Relaxed point defects in Hf4GaN2 (Cmcm)

Each is one defect in a periodic cell, named by the atoms that it adds and removes. Nearby atoms may have rearranged, and its site needn't be the most stable one. Unless it was free, the lattice is the bulk crystal's, which may come from another functional.

Cl in place of one N atom (ClGa10Hf40N19), relaxed in r2SCAN:
70
Lattice="-8.3343 -5.5204 0 16.6686 0 0 0 0 11.3671" pbc="T T T"
Hf 0 -0.019 0.006
N -1.668 -1.471 0.693
N 1.668 -1.471 0.693
N 5.013 -1.461 0.698
N 11.656 -1.461 0.698
Cl 8.334 -1.361 0.722
Hf 6.581 -3.03 1.244
Hf 10.088 -3.03 1.244
Hf -3.347 -2.892 1.219
Hf 0 -2.905 1.208
Hf 3.347 -2.892 1.219
Ga -1.689 -4.313 2.83
Ga 1.689 -4.313 2.83
Hf 1.669 -0.874 2.842
Hf 5.018 -0.885 2.849
Hf 11.651 -0.885 2.849
Hf 15 -0.874 2.842
Ga -4.966 -4.357 2.881
Ga 4.966 -4.357 2.881
Ga 8.334 -4.337 2.859
Hf 8.334 -0.814 3.068
Hf -3.336 -2.887 4.468
Hf 0 -2.918 4.459
Hf 3.336 -2.887 4.468
Hf 6.665 -2.921 4.475
Hf 10.004 -2.921 4.475
N -1.665 -1.477 4.978
N 1.665 -1.477 4.978
N 5.003 -1.474 4.991
N 11.665 -1.474 4.991
N 8.334 -1.494 5.071
Hf -1.679 -5.515 5.718
Hf 1.679 -5.515 5.718
Hf 0 -0.016 5.678
Hf 3.336 -0.003 5.678
Hf 13.333 -0.003 5.678
N 6.674 -4.06 6.391
N 9.995 -4.06 6.391
N -3.338 -4.043 6.372
N 0 -4.04 6.395
N 3.338 -4.043 6.372
Hf -1.666 -2.616 6.892
Hf 1.666 -2.616 6.892
Hf 5.009 -2.627 6.9
Hf 8.334 -2.641 6.936
Hf 11.66 -2.627 6.9
Hf -6.649 -4.684 8.512
Hf 6.649 -4.684 8.512
Hf -3.34 -4.631 8.5
Hf 0 -4.626 8.534
Hf 3.34 -4.631 8.5
Ga 0 -1.195 8.505
Ga 3.355 -1.2 8.504
Ga 6.664 -1.166 8.523
Ga 10.005 -1.166 8.523
Ga 13.314 -1.2 8.504
Hf 8.334 -2.727 10.055
Hf -1.666 -2.58 10.133
Hf 1.666 -2.58 10.133
Hf 5.004 -2.617 10.137
Hf 11.665 -2.617 10.137
N -3.378 -4.015 10.642
N 3.378 -4.015 10.642
N 6.657 -4.08 10.655
N 10.011 -4.08 10.655
N 0 -4.03 10.667
Hf -1.846 -5.402 11.276
Hf 1.846 -5.402 11.276
Hf 3.308 -0.005 11.363
Hf 13.361 -0.005 11.363
